Relaxed structures: K2PdF3Br

Films of K2PdF3Br with (010) faces were cut to different thicknesses. Each has the bulk's composition, and bare surfaces. Indices refer to the conventional cell of the ordered crystal (Amm2). The in-plane lattice was held at the bulk's, and all atoms relaxed.

K2PdF3Br (Amm2), relaxed in HSE06:
{"group": "Amm2", "cell": {"a": 3.717, "b": 10.062, "c": 7.927}, "sites": [["Br", "2b", 0.5, 0, 0.5862], ["F", "2b", 0.5, 0, 0.0305], ["F", "4e", 0.5, 0.1952, 0.2765], ["K", "4d", 0, 0.2072, 0.9962], ["Pd", "2b", 0.5, 0, 0.2847]]}

K2PdF3Br (Amm2), relaxed in r2SCAN:
{"group": "Amm2", "cell": {"a": 3.655, "b": 10.002, "c": 7.712}, "sites": [["Br", "2b", 0.5, 0, 0.5957], ["F", "2b", 0.5, 0, 0.0231], ["F", "4e", 0.5, 0.1974, 0.2749], ["K", "4d", 0, 0.2053, 0.9964], ["Pd", "2b", 0.5, 0, 0.2853]]}

K2PdF3Br (Amm2), relaxed in r2SCAN+D3(BJ):
{"group": "Amm2", "cell": {"a": 3.618, "b": 9.955, "c": 7.61}, "sites": [["Br", "2b", 0.5, 0, 0.6001], ["F", "2b", 0.5, 0, 0.0205], ["F", "4e", 0.5, 0.1981, 0.2746], ["K", "4d", 0, 0.2046, 0.9955], ["Pd", "2b", 0.5, 0, 0.2859]]}

The (010) surface of K2PdF3Br (Amm2), 9.9 Å film, relaxed in HSE06:
14
Lattice="7.9383 0 0 0 3.7158 0 0 0 22.0482" pbc="T T F"
F 2.497 1.858 6.698
K 4.301 0 7.196
Br 7.355 1.858 7.909
Pd 1.766 1.858 8.506
F 3.696 1.858 9.071
F 1.289 1.858 10.423
K 7.305 0 10.859
K 3.336 0 11.189
F 5.258 1.858 11.625
F 7.665 1.858 12.977
Pd 5.735 1.858 13.543
Br 3.386 1.858 14.139
K 0.332 0 14.852
F 6.466 1.858 15.35

The (010) surface of K2PdF3Br (Amm2), 9.9 Å film, relaxed in PBEsol:
14
Lattice="7.7632 0 0 0 3.6539 0 0 0 22.0482" pbc="T T F"
F 2.42 1.827 6.721
K 4.201 0 7.243
Br 7.161 1.827 7.985
Pd 1.728 1.827 8.547
F 3.667 1.827 9.086
F 1.274 1.827 10.473
K 7.134 0 10.876
K 3.253 0 11.173
F 5.156 1.827 11.575
F 7.548 1.827 12.962
Pd 5.61 1.827 13.501
Br 3.279 1.827 14.063
K 0.319 0 14.805
F 6.302 1.827 15.327

The (010) surface of K2PdF3Br (Amm2), 9.9 Å film, relaxed in r2SCAN:
14
Lattice="7.7091 0 0 0 3.6548 0 0 0 22.0482" pbc="T T F"
F 2.413 1.827 6.697
K 4.221 0 7.207
Br 7.068 1.827 7.954
Pd 1.712 1.827 8.523
F 3.651 1.827 9.074
F 1.257 1.827 10.459
K 7.07 0 10.894
K 3.215 0 11.154
F 5.112 1.827 11.59
F 7.506 1.827 12.974
Pd 5.567 1.827 13.525
Br 3.213 1.827 14.094
K 0.367 0 14.841
F 6.268 1.827 15.352

The (010) surface of K2PdF3Br (Amm2), 9.9 Å film, relaxed in r2SCAN+D3(BJ):
14
Lattice="7.6105 0 0 0 3.6182 0 0 0 22.0482" pbc="T T F"
F 2.377 1.809 6.697
K 4.191 0 7.204
Br 6.951 1.809 7.969
Pd 1.69 1.809 8.528
F 3.627 1.809 9.076
F 1.24 1.809 10.463
K 6.966 0 10.894
K 3.161 0 11.154
F 5.046 1.809 11.585
F 7.432 1.809 12.972
Pd 5.495 1.809 13.521
Br 3.146 1.809 14.079
K 0.386 0 14.844
F 6.182 1.809 15.351

The (010) surface of K2PdF3Br (Amm2), 14.8 Å film, relaxed in HSE06:
21
Lattice="7.9383 0 0 0 3.7158 0 0 0 26.9903" pbc="T T F"
F 2.433 1.858 6.551
K 4.274 0 6.948
Br 7.38 1.858 7.991
Pd 1.814 1.858 8.405
F 3.801 1.858 8.825
F 1.476 1.858 10.357
K 3.706 0 10.779
K 7.69 0 11.226
F 5.6 1.858 11.529
Br 3.136 1.858 13.495
Pd 5.542 1.858 13.495
F 7.533 1.858 13.495
F 5.6 1.858 15.462
K 7.69 0 15.764
K 3.706 0 16.211
F 1.476 1.858 16.633
F 3.801 1.858 18.165
Pd 1.814 1.858 18.585
Br 7.38 1.858 19
K 4.274 0 20.042
F 2.433 1.858 20.439

The (010) surface of K2PdF3Br (Amm2), 14.8 Å film, relaxed in PBEsol:
21
Lattice="7.7632 0 0 0 3.6539 0 0 0 26.9903" pbc="T T F"
F 2.334 1.827 6.623
K 4.158 0 7.031
Br 7.181 1.827 8.169
Pd 1.78 1.827 8.501
F 3.778 1.827 8.866
F 1.492 1.827 10.463
K 3.617 0 10.817
K 7.518 0 11.284
F 5.475 1.827 11.526
Br 3.027 1.827 13.495
Pd 5.414 1.827 13.495
F 7.411 1.827 13.495
F 5.475 1.827 15.464
K 7.518 0 15.707
K 3.617 0 16.173
F 1.492 1.827 16.528
F 3.778 1.827 18.125
Pd 1.78 1.827 18.489
Br 7.181 1.827 18.821
K 4.158 0 19.96
F 2.334 1.827 20.367

The (010) surface of K2PdF3Br (Amm2), 14.8 Å film, relaxed in r2SCAN:
21
Lattice="7.7091 0 0 0 3.6548 0 0 0 26.9903" pbc="T T F"
F 2.34 1.827 6.567
K 4.211 0 6.978
Br 7.086 1.827 8.101
Pd 1.763 1.827 8.442
F 3.76 1.827 8.827
F 1.473 1.827 10.415
K 3.586 0 10.773
K 7.475 0 11.294
F 5.424 1.827 11.519
Br 2.945 1.827 13.495
Pd 5.353 1.827 13.495
F 7.356 1.827 13.495
F 5.424 1.827 15.472
K 7.475 0 15.696
K 3.586 0 16.217
F 1.473 1.827 16.576
F 3.76 1.827 18.163
Pd 1.763 1.827 18.548
Br 7.086 1.827 18.89
K 4.211 0 20.012
F 2.34 1.827 20.423

The (010) surface of K2PdF3Br (Amm2), 14.8 Å film, relaxed in r2SCAN+D3(BJ):
21
Lattice="7.6105 0 0 0 3.6182 0 0 0 26.9903" pbc="T T F"
F 2.3 1.809 6.581
K 4.191 0 6.989
Br 6.962 1.809 8.143
Pd 1.738 1.809 8.458
F 3.732 1.809 8.834
F 1.462 1.809 10.432
K 3.539 0 10.778
K 7.388 0 11.324
F 5.349 1.809 11.521
Br 2.867 1.809 13.495
Pd 5.273 1.809 13.495
F 7.276 1.809 13.495
F 5.349 1.809 15.469
K 7.388 0 15.667
K 3.539 0 16.212
F 1.462 1.809 16.558
F 3.732 1.809 18.157
Pd 1.738 1.809 18.532
Br 6.962 1.809 18.847
K 4.191 0 20.001
F 2.3 1.809 20.41

The (010) surface of K2PdF3Br (Amm2), 19.8 Å film, relaxed in HSE06:
28
Lattice="7.9383 0 0 0 3.7158 0 0 0 31.9325" pbc="T T F"
F 2.494 1.858 6.536
K 4.333 0 6.969
Br 7.41 1.858 7.909
Pd 1.839 1.858 8.375
F 3.808 1.858 8.841
F 1.457 1.858 10.319
K 3.628 0 10.829
K 7.607 0 11.051
F 5.56 1.858 11.476
F 7.596 1.858 13.344
Pd 5.594 1.858 13.447
Br 3.201 1.858 13.574
K 0.11 0 15.371
F 5.746 1.858 15.401
F 1.777 1.858 16.532
K 4.08 0 16.561
Br 7.17 1.858 18.359
Pd 1.625 1.858 18.485
F 3.627 1.858 18.588
F 1.591 1.858 20.456
K 3.638 0 20.882
K 7.597 0 21.103
F 5.426 1.858 21.614
F 7.777 1.858 23.091
Pd 5.808 1.858 23.557
Br 3.44 1.858 24.024
K 0.364 0 24.963
F 6.463 1.858 25.396

The (010) surface of K2PdF3Br (Amm2), 19.8 Å film, relaxed in PBEsol:
28
Lattice="7.7632 0 0 0 3.6539 0 0 0 31.9325" pbc="T T F"
F 2.4 1.827 6.651
K 4.22 0 7.095
Br 7.21 1.827 8.12
Pd 1.804 1.827 8.513
F 3.785 1.827 8.928
F 1.468 1.827 10.468
K 3.543 0 10.908
K 7.442 0 11.158
F 5.431 1.827 11.515
F 7.476 1.827 13.373
Pd 5.471 1.827 13.487
Br 3.097 1.827 13.626
K 0.066 0 15.4
F 5.638 1.827 15.444
K 3.947 0 16.533
F 1.756 1.827 16.489
Br 6.979 1.827 18.306
Pd 1.59 1.827 18.445
F 3.595 1.827 18.559
F 1.549 1.827 20.418
K 3.56 0 20.774
K 7.424 0 21.025
F 5.349 1.827 21.465
F 7.667 1.827 23.004
Pd 5.686 1.827 23.419
Br 3.329 1.827 23.812
K 0.339 0 24.837
F 6.281 1.827 25.282

The (010) surface of K2PdF3Br (Amm2), 19.8 Å film, relaxed in r2SCAN:
28
Lattice="7.7091 0 0 0 3.6548 0 0 0 31.9325" pbc="T T F"
F 2.395 1.827 6.567
K 4.256 0 7.007
Br 7.113 1.827 8.034
Pd 1.786 1.827 8.429
F 3.767 1.827 8.856
F 1.453 1.827 10.395
K 3.513 0 10.832
K 7.394 0 11.131
F 5.379 1.827 11.471
F 7.429 1.827 13.328
Pd 5.42 1.827 13.452
Br 3.024 1.827 13.596
K 0.106 0 15.36
F 5.605 1.827 15.413
F 1.75 1.827 16.519
K 3.961 0 16.573
Br 6.878 1.827 18.337
Pd 1.565 1.827 18.481
F 3.575 1.827 18.605
F 1.525 1.827 20.461
K 3.54 0 20.801
K 7.367 0 21.1
F 5.308 1.827 21.538
F 7.621 1.827 23.076
Pd 5.64 1.827 23.503
Br 3.259 1.827 23.898
K 0.401 0 24.925
F 6.249 1.827 25.366

The (010) surface of K2PdF3Br (Amm2), 19.8 Å film, relaxed in r2SCAN+D3(BJ):
28
Lattice="7.6105 0 0 0 3.6182 0 0 0 31.9325" pbc="T T F"
F 2.354 1.809 6.587
K 4.231 0 7.024
Br 6.991 1.809 8.082
Pd 1.761 1.809 8.453
F 3.74 1.809 8.871
F 1.442 1.809 10.42
K 3.464 0 10.846
K 7.301 0 11.16
F 5.303 1.809 11.48
F 7.351 1.809 13.328
Pd 5.344 1.809 13.458
Br 2.951 1.809 13.605
K 0.119 0 15.35
F 5.539 1.809 15.417
F 1.733 1.809 16.516
K 3.924 0 16.582
Br 6.757 1.809 18.328
Pd 1.538 1.809 18.474
F 3.546 1.809 18.605
F 1.498 1.809 20.452
K 3.496 0 20.772
K 7.269 0 21.086
F 5.247 1.809 21.512
F 7.546 1.809 23.062
Pd 5.566 1.809 23.48
Br 3.186 1.809 23.85
K 0.426 0 24.909
F 6.159 1.809 25.346
